Relaxed surfaces of PbBi2S4 (R-3m)

Miller indices refer to the conventional cell with roughly a = 4.1 Å, c = 39.2 Å. A slab's termination, or an adsorbate's site, needn't be the most stable one. Unless it was free, the lattice is the bulk crystal's, which may come from another functional.

A (0001) slab (2 Bi, 1 Pb and 4 S atoms), relaxed in r2SCAN:
7
Lattice="4.0806 0 0 -2.0403 3.5339 0 0 0 24.5354" pbc="T T F"
S 0 0 7.243
Bi 0 2.356 8.618
S 2.04 1.178 10.491
Pb 0 0 12.268
S 0 2.356 14.044
Bi 2.04 1.178 15.917
S 0 0 17.293
